Relaxed point defects in Y2O2Te (I4/mmm)

Each is one defect in a periodic cell, named by the atoms that it adds and removes. Nearby atoms may have rearranged, and its site needn't be the most stable one. Unless it was free, the lattice is the bulk crystal's, which may come from another functional.

Te in place of one Y atom (O24Te13Y23, charge -3), relaxed in r2SCAN+rVV10:
60
Lattice="7.8226 -7.8226 0 9.7782 1.9556 -6.1934 9.7782 1.9556 6.1934" pbc="T T T"
Y 15.701 -3.962 -4.162
Y 15.613 -0.038 -4.153
Y 11.677 0.053 -4.162
Y 11.761 -3.875 -4.148
O 15.485 -5.881 -3.269
O 17.616 -3.748 -3.259
O 9.76 -0.156 -3.259
O 11.896 1.97 -3.267
O 11.751 -5.853 -3.098
O 9.784 -3.888 -3.09
O 13.692 -3.897 -3.089
O 15.63 -1.963 -3.088
O 11.744 -1.946 -3.087
O 13.684 -0.018 -3.09
O 17.591 -0.024 -3.092
O 15.625 1.943 -3.099
Y 13.741 -5.887 -2.052
Y 13.64 1.976 -2.05
Y 9.79 -5.848 -2.023
Y 5.858 -1.959 -2.029
Y 13.69 -1.954 -2.027
Y 17.626 -2.005 -2.041
Y 9.75 -1.899 -2.045
Y 21.521 -1.948 -2.021
Y 17.587 1.939 -2.024
Te 9.77 1.951 -0.909
Te 7.894 -3.997 -0.064
Te 23.525 -4.003 -0.062
Te 3.848 0.087 -0.062
Te 19.48 0.08 -0.061
Te 15.588 -3.883 -0.035
Te 11.791 -3.836 0.007
Te 19.838 -3.609 0.045
Te 7.547 -0.292 0.047
Te 15.578 -0.081 0.009
Te 11.792 -0.025 -0.034
Y 9.746 -5.9 2.008
Y 13.669 -5.89 1.998
Y 9.757 -1.978 1.998
Y 13.685 -1.957 2.022
Y 17.619 -1.935 1.997
Y 9.777 1.955 2.044
Y 13.703 1.977 1.998
Y 17.632 1.989 2.001
O 15.628 -5.877 3.071
O 11.764 -5.828 3.082
O 9.819 -3.881 3.079
O 13.71 -3.91 3.076
O 17.608 -3.894 3.061
O 15.64 -1.978 3.082
O 11.737 -1.932 3.087
O 9.769 -0.018 3.061
O 13.666 0 3.075
O 17.56 -0.028 3.073
O 15.613 1.92 3.075
O 11.746 1.967 3.076
Y 15.653 -3.919 4.169
Y 11.725 0.011 4.17
Te 17.6 -5.862 6.107
Te 13.689 -1.955 6.166

Te in place of one Y atom (O24Te13Y23, charge -5), loosely relaxed in r2SCAN+rVV10:
60
Lattice="7.8226 -7.8226 0 9.7782 1.9556 -6.1934 9.7782 1.9556 6.1934" pbc="T T T"
Te 13.682 -1.956 -6.177
Y 15.669 -3.936 -4.179
Y 11.692 0.028 -4.181
Y 11.753 -3.88 -4.14
Y 15.607 -0.03 -4.144
O 15.458 -5.874 -3.344
O 17.599 -3.725 -3.332
O 9.76 -0.177 -3.326
O 11.91 1.962 -3.344
O 11.754 -5.864 -3.098
O 9.768 -3.885 -3.092
O 13.678 -3.888 -3.062
O 11.741 -1.956 -3.062
O 15.613 -1.951 -3.063
O 13.679 -0.021 -3.065
O 17.588 -0.03 -3.088
O 15.603 1.953 -3.09
Y 13.777 -5.865 -2.038
Y 9.788 -5.848 -2.029
Y 13.68 -1.95 -1.958
Y 17.596 -2.042 -2.029
Y 21.491 -1.969 -1.952
Y 5.873 -1.939 -1.961
Y 9.76 -1.866 -2.033
Y 17.572 1.938 -2.025
Y 13.587 1.955 -2.03
Te 17.611 -5.853 -0.953
Te 23.483 -3.951 -0.056
Te 7.812 -3.932 -0.062
Te 3.891 -0.001 -0.053
Te 19.524 0.047 -0.059
Te 11.628 -4.004 0.011
Te 19.765 -3.689 0.045
Te 7.609 -0.207 0.044
Te 15.728 0.081 0.008
Te 15.351 -3.647 0.111
Te 11.976 -0.273 0.119
Y 9.749 -5.887 1.981
Y 13.646 -5.858 2.021
Y 9.781 -1.987 2.02
Y 17.577 -1.927 2.016
Y 13.712 1.943 2.017
Y 9.767 1.952 1.99
Y 17.613 1.977 1.978
Y 13.677 -1.955 2.102
O 15.623 -5.876 3.064
O 11.737 -5.839 3.112
O 9.802 -3.896 3.106
O 17.595 -3.903 3.054
O 9.763 -0.012 3.059
O 17.56 -0.014 3.097
O 15.623 1.929 3.104
O 11.734 1.962 3.061
O 13.681 -3.925 3.157
O 11.711 -1.952 3.17
O 15.647 -1.96 3.164
O 13.678 0.017 3.157
Y 15.652 -3.928 4.19
Y 11.709 0.02 4.191
Te 17.597 -5.861 6.1

Te in place of one Y atom (O24Te13Y23, charge -2, atomic moments summing to 0.6 μB), loosely relaxed in r2SCAN+rVV10:
60
Lattice="7.8226 -7.8226 0 9.7782 1.9556 -6.1934 9.7782 1.9556 6.1934" pbc="T T T"
Y 15.704 -3.967 -4.153
Y 19.517 -3.949 -4.164
Y 7.86 0.039 -4.169
Y 11.674 0.056 -4.155
O 15.493 -5.877 -3.23
O 17.613 -3.757 -3.22
O 9.764 -0.151 -3.224
O 11.889 1.967 -3.23
O 13.682 -3.897 -3.11
O 11.744 -1.96 -3.111
O 15.631 -1.951 -3.109
O 13.693 -0.015 -3.109
Y 13.713 -5.875 -2.062
Y 13.689 -1.954 -2.052
Y 17.614 -1.978 -2.053
Y 9.764 -1.929 -2.057
Y 13.666 1.966 -2.059
Y 9.793 -5.847 -2.023
Y 5.861 -1.957 -2.032
Y 21.518 -1.95 -2.023
Y 17.584 1.939 -2.024
Te 9.773 1.953 -0.918
Te 7.878 -3.949 -0.053
Te 15.582 -3.86 -0.051
Te 11.797 -0.047 -0.051
Te 19.506 0.028 -0.052
Te 3.887 0.066 -0.051
Te 23.486 -3.964 -0.05
Te 11.791 -3.849 0
Te 19.731 -3.727 0.013
Te 7.638 -0.19 0.018
Te 15.589 -0.056 0.003
Y 13.671 -5.876 2.002
Y 5.84 -1.985 2.012
Y 9.769 -1.975 2.001
Y 13.685 -1.958 2.026
Y 17.607 -1.94 2
Y 21.534 -1.929 2.012
Y 13.702 1.966 2.001
Y 9.776 1.955 2.071
O 15.627 -5.872 3.089
O 11.763 -5.831 3.086
O 9.817 -3.88 3.082
O 13.707 -3.907 3.078
O 17.603 -3.895 3.081
O 21.515 -3.899 3.074
O 7.813 -1.964 3.079
O 15.639 -1.973 3.083
O 11.739 -1.936 3.088
O 19.562 -1.949 3.079
O 5.86 -0.01 3.074
O 9.773 -0.018 3.08
O 13.67 -0.001 3.075
O 17.563 -0.029 3.075
O 15.613 1.923 3.08
O 11.746 1.961 3.091
Y 15.644 -3.911 4.181
Y 11.734 0.003 4.181
Te 9.77 1.95 6.129
Te 13.693 -1.95 6.158

Y in place of one O atom (O23Te12Y25, charge +1), loosely relaxed in r2SCAN+rVV10:
60
Lattice="7.8226 -7.8226 0 9.7782 1.9556 -6.1934 9.7782 1.9556 6.1934" pbc="T T T"
Y 15.611 -3.99 -4.822
Y 11.847 -0.097 -4.3
Y 11.841 -3.923 -4.167
O 9.872 -0.191 -3.229
O 11.8 1.875 -3.204
O 11.764 -5.87 -3.108
O 7.837 -1.983 -3.091
O 11.812 -2.019 -3.096
O 13.746 -0.052 -3.101
O 5.912 -0.001 -3.095
O 15.631 1.95 -3.101
O 15.8 -5.892 -2.996
O 13.897 -3.946 -3.015
O 21.442 -3.909 -3.032
O 15.794 -1.97 -2.908
Y 16.095 -3.941 -2.113
Y 9.797 -2.086 -2.054
Y 13.623 -5.969 -1.973
Y 9.771 -5.856 -2.031
Y 5.894 -1.953 -1.964
Y 21.472 -1.916 -1.992
Y 17.855 -1.548 -1.958
Y 10.045 1.519 -2.016
Y 13.707 1.932 -2.027
Y 13.649 -1.904 -1.947
Te 19.04 -3.947 -0.231
Te 3.911 -3.883 -0.003
Te 7.793 -3.89 0.013
Te 11.587 -3.911 -0.038
Te 23.234 -3.932 0.003
Te 3.999 0.026 0.012
Te 7.967 0.037 -0.043
Te 11.934 0.006 0.012
Te 15.805 0.039 0.005
Te 19.666 -0.04 0.021
Te 15.245 -3.848 0.496
Y 9.836 -1.861 1.919
Y 9.764 -5.863 1.993
Y 17.559 -5.812 2.027
Y 5.897 -1.971 2.01
Y 17.555 -1.971 2.011
Y 13.716 1.937 2.029
Y 17.626 1.898 2.009
Y 13.595 -5.852 2.085
Y 13.642 -1.901 2.135
O 9.792 -3.845 3.009
O 19.585 -2 2.989
O 7.88 -1.804 2.998
O 15.595 -5.845 3.119
O 17.586 -3.888 3.134
O 11.696 -1.889 3.133
O 9.79 0.068 3.079
O 11.74 2.003 3.053
O 13.601 -3.886 3.196
O 15.623 -1.904 3.153
O 13.699 0.058 3.164
Y 15.608 -3.876 4.185
Y 7.831 0.087 4.174
Y 11.71 0.068 4.203
Te 9.792 1.908 6.175

Y in place of one O atom (O23Te12Y25, charge +3, atomic moments summing to 1.4 μB), loosely relaxed in r2SCAN+rVV10:
60
Lattice="7.8226 -7.8226 0 9.7782 1.9556 -6.1934 9.7782 1.9556 6.1934" pbc="T T T"
Y 15.508 -3.996 -4.92
Y 11.858 -0.113 -4.276
Y 11.861 -3.93 -4.14
O 9.896 -0.249 -3.202
O 11.747 1.869 -3.176
O 11.782 -5.871 -3.089
O 21.427 -3.902 -3.058
O 7.847 -2.001 -3.068
O 11.846 -2.038 -3.069
O 5.928 0.004 -3.079
O 13.76 -0.05 -3.093
O 13.966 -3.96 -3.045
O 15.875 -5.929 -2.937
O 15.866 -1.959 -2.878
Y 16.185 -3.96 -2.173
Y 13.645 -5.969 -1.953
Y 9.774 -5.866 -2.039
Y 9.814 -2.145 -2.042
Y 5.892 -1.957 -1.967
Y 21.453 -1.918 -2.004
Y 13.703 1.94 -2.044
Y 13.697 -1.913 -1.946
Y 10.068 1.367 -1.903
Y 17.84 -1.406 -1.846
Te 18.967 -3.962 -0.325
Te 7.793 -3.964 0.026
Te 11.575 -3.928 -0.02
Te 23.158 -3.901 -0.018
Te 3.951 -3.818 -0.003
Te 3.922 0.047 0.01
Te 7.92 -0.002 -0.014
Te 11.966 -0.031 0.036
Te 15.82 0.139 0.019
Te 19.487 3.83 0.003
Te 19.756 -0.081 0.072
Te 15.213 -3.783 0.401
Y 9.821 -1.862 1.932
Y 9.788 -5.863 1.997
Y 13.584 -5.832 2.048
Y 17.565 -5.809 2.002
Y 5.908 -1.954 2.016
Y 17.56 -1.961 2.004
Y 13.736 1.942 2.041
Y 17.651 1.881 2.045
Y 13.621 -1.892 2.135
O 9.721 -3.861 3.046
O 19.596 -2.024 2.979
O 7.878 -1.762 3.016
O 11.737 2.009 3.03
O 15.586 -5.81 3.061
O 17.581 -3.887 3.097
O 11.672 -1.89 3.14
O 15.62 -1.902 3.122
O 5.841 0.023 3.071
O 9.782 0.085 3.073
O 13.593 -3.879 3.168
O 13.693 0.06 3.165
Y 15.606 -3.862 4.129
Y 7.81 0.149 4.148
Y 11.699 0.082 4.18

Y in place of one O atom (O23Te12Y25, charge +5), loosely relaxed in r2SCAN+rVV10:
60
Lattice="7.8226 -7.8226 0 9.7782 1.9556 -6.1934 9.7782 1.9556 6.1934" pbc="T T T"
Y 15.32 -4.013 -4.827
Y 11.858 -0.113 -4.282
Y 11.805 -3.926 -4.141
O 9.897 -0.256 -3.209
O 11.72 1.891 -3.183
O 11.773 -5.863 -3.082
O 21.444 -3.914 -3.054
O 7.845 -1.992 -3.075
O 11.843 -2.042 -3.068
O 13.775 -0.071 -3.109
O 5.954 0.038 -3.071
O 15.981 -5.805 -2.978
O 13.978 -3.965 -3.036
O 15.954 -2.085 -2.909
Y 13.711 1.915 -2.053
Y 16.248 -3.958 -1.992
Y 9.802 -2.152 -2.044
Y 5.907 -1.944 -1.969
Y 21.452 -1.918 -2.012
Y 13.616 -5.959 -1.928
Y 13.687 -1.915 -1.948
Y 10.103 1.292 -1.857
Y 17.877 -1.335 -1.828
Te 18.93 -3.947 -0.39
Te 11.566 -3.905 -0.034
Te 23.15 -3.882 -0.019
Te 27.222 -3.932 0.033
Te 3.972 -3.834 -0.015
Te 3.893 0.031 0.012
Te 7.902 -0.003 -0.03
Te 15.812 0.131 0.007
Te 7.766 -4.068 0.069
Te 11.995 -0.036 0.057
Te 19.791 -0.045 0.073
Te 15.113 -3.795 0.426
Y 9.902 -5.869 1.926
Y 9.83 -1.861 1.917
Y 17.572 -5.828 1.982
Y 5.925 -1.952 1.997
Y 17.553 -1.934 1.981
Y 17.663 1.893 2.04
Y 13.597 -5.852 2.069
Y 13.744 1.943 2.06
Y 13.614 -1.873 2.162
O 9.701 -3.899 3.026
O 17.577 -3.886 3.032
O 19.573 -2.022 2.971
O 7.88 -1.755 2.989
O 11.732 2.01 3.02
O 15.597 -5.811 3.05
O 15.628 -1.896 3.114
O 5.847 0.007 3.073
O 9.781 0.083 3.068
O 13.603 -3.878 3.18
O 11.662 -1.89 3.15
O 13.7 0.074 3.191
Y 15.639 -3.857 4.087
Y 19.529 -3.914 4.139
Y 7.82 0.156 4.147
Y 11.686 0.093 4.178

Y in place of one O atom (O23Te12Y25, charge +2, atomic moments summing to 0.8 μB), loosely relaxed in r2SCAN+rVV10:
60
Lattice="7.8226 -7.8226 0 9.7782 1.9556 -6.1934 9.7782 1.9556 6.1934" pbc="T T T"
Y 15.606 -3.976 -4.823
Y 11.861 -0.115 -4.294
Y 11.846 -3.924 -4.153
O 9.887 -0.206 -3.231
O 11.811 1.86 -3.211
O 7.84 -1.974 -3.077
O 11.828 -2.024 -3.084
O 13.762 -0.062 -3.096
O 5.903 0.002 -3.103
O 15.809 -5.91 -2.998
O 13.909 -3.962 -3.016
O 21.448 -3.909 -3.038
O 15.808 -2.007 -2.913
Y 16.099 -3.99 -2.113
Y 13.601 -5.979 -1.971
Y 9.765 -5.854 -2.033
Y 9.806 -2.09 -2.049
Y 5.889 -1.94 -1.963
Y 21.47 -1.922 -1.993
Y 10.07 1.493 -2.012
Y 13.721 1.93 -2.038
Y 13.667 -1.912 -1.939
Y 17.846 -1.556 -1.945
Te 19.024 -3.971 -0.234
Te 3.951 -3.853 0.01
Te 7.806 -3.892 0.026
Te 11.592 -3.945 -0.033
Te 23.21 -3.897 0.003
Te 19.704 -0.089 0.036
Te 3.957 0.032 0.009
Te 11.935 -0.021 0.011
Te 7.942 0.068 -0.038
Te 15.832 0.092 -0.005
Te 19.519 3.835 -0.009
Te 15.255 -3.757 0.482
Y 9.831 -1.869 1.924
Y 9.77 -5.869 2.012
Y 17.555 -5.802 2.014
Y 5.904 -1.977 2.013
Y 17.556 -1.955 2.018
Y 13.706 1.941 2.02
Y 17.63 1.896 2.017
Y 13.599 -5.836 2.066
Y 13.63 -1.884 2.152
O 9.786 -3.854 3.018
O 19.587 -2 2.999
O 7.88 -1.811 3.006
O 11.725 2.005 3.047
O 15.59 -5.827 3.1
O 17.578 -3.88 3.128
O 21.53 -3.919 3.083
O 11.684 -1.887 3.143
O 5.856 0.003 3.068
O 9.781 0.071 3.062
O 13.605 -3.877 3.186
O 15.62 -1.891 3.16
O 13.685 0.07 3.165
Y 15.609 -3.868 4.176
Y 7.823 0.097 4.15
Y 11.691 0.079 4.188

Y in place of one O atom (O23Te12Y25, charge +4, atomic moments summing to 0.6 μB), loosely relaxed in r2SCAN+rVV10:
60
Lattice="7.8226 -7.8226 0 9.7782 1.9556 -6.1934 9.7782 1.9556 6.1934" pbc="T T T"
Y 15.423 -4.035 -4.815
Y 11.865 -0.12 -4.282
Y 11.819 -3.922 -4.141
O 9.893 -0.236 -3.217
O 11.762 1.861 -3.189
O 11.773 -5.861 -3.089
O 7.844 -1.989 -3.074
O 11.842 -2.037 -3.07
O 13.771 -0.07 -3.102
O 5.93 0.021 -3.081
O 15.879 -5.849 -2.979
O 13.982 -3.957 -3.031
O 21.432 -3.911 -3.045
O 15.886 -2.027 -2.882
Y 16.206 -3.953 -2.054
Y 9.761 -5.859 -2.039
Y 9.805 -2.124 -2.041
Y 5.899 -1.947 -1.97
Y 21.46 -1.916 -2.009
Y 13.712 1.92 -2.05
Y 13.622 -5.969 -1.94
Y 13.683 -1.909 -1.932
Y 17.874 -1.405 -1.866
Y 10.082 1.383 -1.932
Te 18.979 -3.955 -0.305
Te 3.998 -3.864 0.002
Te 11.583 -3.906 -0.026
Te 23.186 -3.876 -0.018
Te 3.884 0.035 0.01
Te 7.921 0.002 -0.039
Te 11.962 -0.002 0.031
Te 15.82 0.12 0.008
Te 19.411 3.851 0.004
Te 7.759 -4.037 0.052
Te 19.776 -0.052 0.064
Te 15.183 -3.809 0.437
Y 9.838 -1.86 1.919
Y 9.798 -5.867 1.999
Y 17.573 -5.82 1.988
Y 5.918 -1.966 2.008
Y 17.564 -1.943 1.993
Y 13.728 1.944 2.049
Y 17.645 1.887 2.035
Y 13.579 -5.85 2.062
Y 13.619 -1.876 2.141
O 9.741 -3.86 3.032
O 19.581 -2.011 2.987
O 7.884 -1.774 2.993
O 11.732 2.012 3.036
O 15.59 -5.818 3.052
O 17.582 -3.886 3.067
O 11.679 -1.883 3.145
O 15.625 -1.896 3.116
O 5.845 0.006 3.067
O 9.785 0.08 3.063
O 13.603 -3.878 3.17
O 13.696 0.07 3.176
Y 15.63 -3.862 4.086
Y 7.82 0.137 4.136
Y 11.692 0.089 4.177

Y in place of one Te atom (O24Te11Y25, charge +1, atomic moments summing to 1.2 μB), relaxed in r2SCAN+rVV10:
60
Lattice="7.8226 -7.8226 0 9.7782 1.9556 -6.1934 9.7782 1.9556 6.1934" pbc="T T T"
Y 11.771 -3.876 -4.165
Y 15.589 -0.04 -4.162
Y 15.644 -3.885 -4.065
Y 19.552 -3.878 -4.055
Y 7.808 -0.035 -4.052
Y 11.708 -0.036 -4.064
O 15.624 -5.874 -3.017
O 13.683 -3.901 -3.042
O 17.604 -3.873 -2.968
O 21.545 -3.897 -3.048
O 7.792 -2.004 -3.023
O 11.731 -1.974 -3.027
O 15.631 -1.94 -3.031
O 19.564 -1.908 -3.032
O 5.811 -0.016 -3.041
O 9.752 -0.04 -2.952
O 13.675 -0.01 -3.047
O 11.734 1.957 -3.029
Y 13.666 -5.866 -1.99
Y 17.593 -5.866 -1.986
Y 9.766 -2.004 -1.964
Y 17.595 -1.915 -1.966
Y 13.689 1.957 -1.992
Y 13.681 -1.955 -1.95
Te 7.863 -4.311 -0.002
Te 15.737 -3.996 -0.002
Te 11.778 -3.89 -0.001
Te 23.985 -3.942 -0.006
Te 19.807 -3.755 -0.014
Te 7.552 -0.156 0.01
Te 3.378 0.03 0
Te 15.584 -0.023 -0.001
Te 11.621 0.088 0.001
Te 19.495 0.396 -0.007
Y 13.677 -1.956 1.95
Y 13.671 -5.868 1.993
Y 9.765 -1.997 1.967
Y 17.593 -1.908 1.966
Y 9.767 1.954 1.985
Y 13.693 1.954 1.991
O 15.626 -5.868 3.03
O 13.684 -3.901 3.048
O 17.606 -3.872 2.952
O 21.547 -3.896 3.042
O 7.796 -2.003 3.034
O 11.729 -1.973 3.034
O 15.627 -1.937 3.028
O 19.567 -1.908 3.024
O 5.815 -0.015 3.05
O 9.756 -0.038 2.97
O 13.677 -0.011 3.045
O 11.735 1.962 3.02
Y 15.651 -3.875 4.064
Y 19.551 -3.876 4.052
Y 7.807 -0.032 4.056
Y 11.715 -0.027 4.066
Y 11.771 -3.872 4.164
Y 15.589 -0.036 4.167
Y 17.592 -5.867 6.188
Te 13.682 -1.956 6.184

Y in place of one Te atom (O24Te11Y25, charge +3, atomic moments summing to 1.3 μB), loosely relaxed in r2SCAN+rVV10:
60
Lattice="7.8226 -7.8226 0 9.7782 1.9556 -6.1934 9.7782 1.9556 6.1934" pbc="T T T"
Y 11.792 -3.852 -4.162
Y 15.568 -0.065 -4.163
Y 15.639 -3.884 -4.023
Y 19.597 -3.846 -3.984
Y 7.763 -0.069 -3.986
Y 11.719 -0.033 -4.023
O 15.641 -5.888 -3.008
O 13.683 -3.9 -3.026
O 17.614 -3.888 -2.967
O 21.569 -3.89 -3.013
O 7.787 -2.026 -3.002
O 11.733 -1.971 -3.013
O 15.629 -1.941 -3.012
O 19.571 -1.887 -3.007
O 5.789 -0.021 -3.011
O 9.744 -0.025 -2.963
O 13.677 -0.012 -3.027
O 11.719 1.972 -3.012
Y 13.671 -5.857 -1.987
Y 9.774 -1.991 -1.967
Y 17.589 -1.922 -1.966
Y 13.689 1.946 -1.988
Y 17.592 -5.868 -1.942
Y 13.681 -1.956 -1.926
Te 7.851 -4.531 0.005
Te 15.731 -3.988 -0.001
Te 11.763 -3.919 0
Te 24.191 -3.928 -0.002
Te 19.828 -3.693 -0.008
Te 7.532 -0.216 0.004
Te 3.167 0.02 0.003
Te 15.598 0.005 0
Te 11.628 0.079 0
Te 19.514 0.621 -0.003
Y 17.59 -5.867 1.942
Y 13.679 -1.956 1.926
Y 13.672 -5.858 1.988
Y 9.771 -1.989 1.965
Y 17.585 -1.921 1.967
Y 13.688 1.945 1.987
O 15.641 -5.884 3.013
O 13.682 -3.9 3.028
O 17.615 -3.887 2.964
O 21.569 -3.891 3.013
O 7.789 -2.025 3.006
O 11.731 -1.971 3.013
O 15.626 -1.94 3.014
O 19.572 -1.887 3.003
O 5.791 -0.022 3.012
O 9.745 -0.024 2.967
O 13.677 -0.012 3.027
O 11.718 1.975 3.009
Y 15.641 -3.879 4.024
Y 19.596 -3.843 3.987
Y 7.763 -0.066 3.985
Y 11.72 -0.027 4.023
Y 11.791 -3.848 4.162
Y 15.568 -0.06 4.164
Y 17.59 -5.868 6.186
Te 13.68 -1.955 6.187

Y in place of one Te atom (O24Te11Y25, charge +5), loosely relaxed in r2SCAN+rVV10:
60
Lattice="7.8226 -7.8226 0 9.7782 1.9556 -6.1934 9.7782 1.9556 6.1934" pbc="T T T"
Te 13.688 -1.952 -6.176
Y 9.781 1.955 -5.317
Y 11.765 -3.88 -4.146
Y 15.505 -3.769 -4.056
Y 11.873 -0.143 -4.056
Y 15.614 -0.031 -4.147
O 15.716 -5.881 -3.227
O 17.614 -3.974 -3.215
O 9.764 0.066 -3.22
O 11.664 1.97 -3.224
O 13.656 -3.891 -2.99
O 21.607 -3.877 -3
O 7.785 -2.046 -3
O 11.751 -1.987 -2.991
O 15.63 -1.92 -2.992
O 19.594 -1.864 -3.002
O 5.773 -0.033 -2.997
O 13.726 -0.017 -2.991
Y 13.708 -5.867 -2.028
Y 17.602 -5.865 -1.974
Y 17.605 -1.97 -2.025
Y 9.774 -1.937 -2.025
Y 13.675 1.957 -2.029
Y 13.691 -1.954 -1.86
Te 15.755 -4.02 -0.065
Te 11.62 0.113 -0.065
Te 7.823 -4.694 -0.006
Te 11.736 -3.912 -0.009
Te 24.267 -3.917 -0.007
Te 19.797 -3.677 -0.041
Te 7.585 -0.232 -0.035
Te 3.12 0.002 -0.006
Te 15.644 0.001 -0.003
Te 19.557 0.79 -0.011
Y 17.602 -5.865 1.912
Y 13.69 -1.955 1.926
Y 13.702 -5.85 1.975
Y 17.583 -1.966 1.979
Y 9.795 -1.946 1.976
Y 13.677 1.94 1.975
Y 9.948 -5.698 2.148
Y 17.429 1.785 2.144
O 15.658 -5.88 2.996
O 13.694 -3.895 3.017
O 17.617 -3.922 2.992
O 21.579 -3.902 3.014
O 7.815 -2.019 3.024
O 11.749 -1.953 3.022
O 15.63 -1.959 3.024
O 19.566 -1.889 3.023
O 5.805 -0.006 3.015
O 9.767 0.011 2.987
O 13.687 -0.015 3.016
O 11.722 1.974 2.997
Y 15.641 -3.903 4.022
Y 19.599 -3.869 4.011
Y 7.785 -0.037 4.006
Y 11.741 -0.003 4.019
Y 11.827 -3.822 4.176
Y 15.556 -0.085 4.176

Y in place of one Te atom (O24Te11Y25, charge +2, atomic moments summing to 1.9 μB), relaxed in r2SCAN+rVV10:
60
Lattice="7.8226 -7.8226 0 9.7782 1.9556 -6.1934 9.7782 1.9556 6.1934" pbc="T T T"
Y 11.781 -3.866 -4.165
Y 15.583 -0.048 -4.163
Y 15.637 -3.869 -4.069
Y 11.722 -0.052 -4.061
Y 19.575 -3.856 -4.049
Y 7.779 -0.068 -4.048
O 15.649 -5.882 -3.06
O 11.712 1.96 -3.054
O 13.688 -3.9 -3.038
O 17.607 -3.887 -2.99
O 21.553 -3.895 -3.038
O 7.788 -2.015 -3.018
O 11.735 -1.976 -3.016
O 15.631 -1.938 -3.022
O 19.566 -1.901 -3.026
O 5.802 -0.019 -3.037
O 9.749 -0.031 -2.988
O 13.676 -0.013 -3.04
Y 13.686 -5.861 -2.005
Y 9.768 -1.988 -1.971
Y 17.594 -1.927 -1.974
Y 9.769 1.954 -1.973
Y 13.679 1.951 -2.004
Y 13.685 -1.957 -1.938
Te 7.844 -4.391 -0.002
Te 15.75 -4.006 -0.002
Te 11.782 -3.901 -0.003
Te 24.069 -3.921 -0.006
Y 27.369 -3.912 -0.003
Te 19.819 -3.734 -0.009
Te 7.54 -0.179 0.005
Te 3.289 0.014 0
Te 15.576 -0.013 0.002
Te 11.608 0.093 0.001
Te 19.517 0.477 -0.004
Y 13.674 -1.956 1.938
Y 13.681 -5.863 2.005
Y 17.591 -5.866 1.974
Y 9.765 -1.985 1.975
Y 17.591 -1.923 1.972
Y 13.674 1.949 2.005
O 13.684 -3.899 3.042
O 17.611 -3.88 2.989
O 21.557 -3.893 3.037
O 7.794 -2.011 3.028
O 11.729 -1.975 3.024
O 15.624 -1.936 3.017
O 19.571 -1.896 3.018
O 5.807 -0.016 3.04
O 9.753 -0.025 2.992
O 13.672 -0.012 3.039
O 15.648 -5.871 3.056
O 11.71 1.971 3.061
Y 19.581 -3.843 4.048
Y 15.638 -3.859 4.062
Y 7.784 -0.055 4.05
Y 11.723 -0.043 4.069
Y 11.776 -3.864 4.165
Y 15.579 -0.045 4.166
Te 13.681 -1.958 6.186

Y in place of one Te atom (O24Te11Y25, charge +4, atomic moments summing to 0.6 μB), relaxed in r2SCAN+rVV10:
60
Lattice="7.8226 -7.8226 0 9.7782 1.9556 -6.1934 9.7782 1.9556 6.1934" pbc="T T T"
Te 13.69 -1.955 -6.156
Y 17.6 -5.865 -5.425
Y 11.752 -3.891 -4.13
Y 15.508 -3.772 -4.067
Y 11.871 -0.139 -4.067
Y 15.626 -0.021 -4.132
O 15.696 -5.882 -3.239
O 17.616 -3.953 -3.223
O 9.763 0.046 -3.228
O 11.687 1.972 -3.232
O 13.656 -3.892 -2.989
O 21.6 -3.872 -3
O 7.782 -2.04 -3.003
O 11.751 -1.987 -2.99
O 15.631 -1.92 -2.989
O 19.599 -1.87 -3.005
O 5.779 -0.037 -2.998
O 13.726 -0.016 -2.989
Y 13.703 -5.872 -2.028
Y 17.604 -5.864 -2.035
Y 17.612 -1.964 -2.024
Y 9.769 -1.941 -2.024
Y 13.682 1.963 -2.028
Y 13.691 -1.954 -1.861
Te 15.758 -4.028 -0.077
Te 11.62 0.117 -0.077
Te 7.834 -4.615 0.001
Te 11.749 -3.898 0.004
Te 24.178 -3.924 -0.003
Te 19.794 -3.681 -0.042
Te 7.586 -0.231 -0.036
Te 3.205 0.019 0.002
Te 15.628 -0.018 0.009
Te 19.549 0.705 -0.003
Y 9.779 1.956 1.898
Y 13.695 -5.851 1.977
Y 9.796 -1.952 1.979
Y 13.689 -1.956 1.958
Y 17.581 -1.958 1.982
Y 13.684 1.939 1.979
Y 9.943 -5.703 2.133
Y 17.435 1.791 2.129
O 15.65 -5.879 2.962
O 13.703 -3.899 3.037
O 17.616 -3.916 2.955
O 21.565 -3.908 3.037
O 7.821 -2.005 3.045
O 15.633 -1.968 3.043
O 11.745 -1.943 3.043
O 19.558 -1.901 3.046
O 5.82 -0.002 3.036
O 9.768 0.005 2.955
O 13.677 -0.011 3.037
O 11.729 1.973 2.964
Y 15.674 -3.936 4.042
Y 19.562 -3.905 4.031
Y 7.822 0 4.029
Y 11.71 0.029 4.043
Y 11.828 -3.821 4.186
Y 15.554 -0.087 4.186
